Relaxed crystal structures

BaLa3Mn4O12 (I4/mmm), relaxed in r2SCAN:
{"group": "I4/mmm", "cell": {"a": 5.519, "c": 15.569}, "sites": [["Ba", "2a", 0, 0, 0], ["La", "2b", 0, 0, 0.5], ["La", "4e", 0, 0, 0.2524], ["Mn", "8g", 0, 0.5, 0.1256], ["O", "4c", 0, 0.5, 0], ["O", "4d", 0, 0.5, 0.25], ["O", "16m", 0.2574, 0.2574, 0.1296]]}

BaAc3Mn4O12 (I4/mmm), relaxed in r2SCAN:
{"group": "I4/mmm", "cell": {"a": 5.585, "c": 15.785}, "sites": [["Ba", "2a", 0, 0, 0], ["Ac", "2b", 0, 0, 0.5], ["Ac", "4e", 0, 0, 0.2493], ["Mn", "8g", 0, 0.5, 0.1247], ["O", "4c", 0, 0.5, 0], ["O", "4d", 0, 0.5, 0.25], ["O", "16m", 0.2552, 0.2552, 0.1283]]}
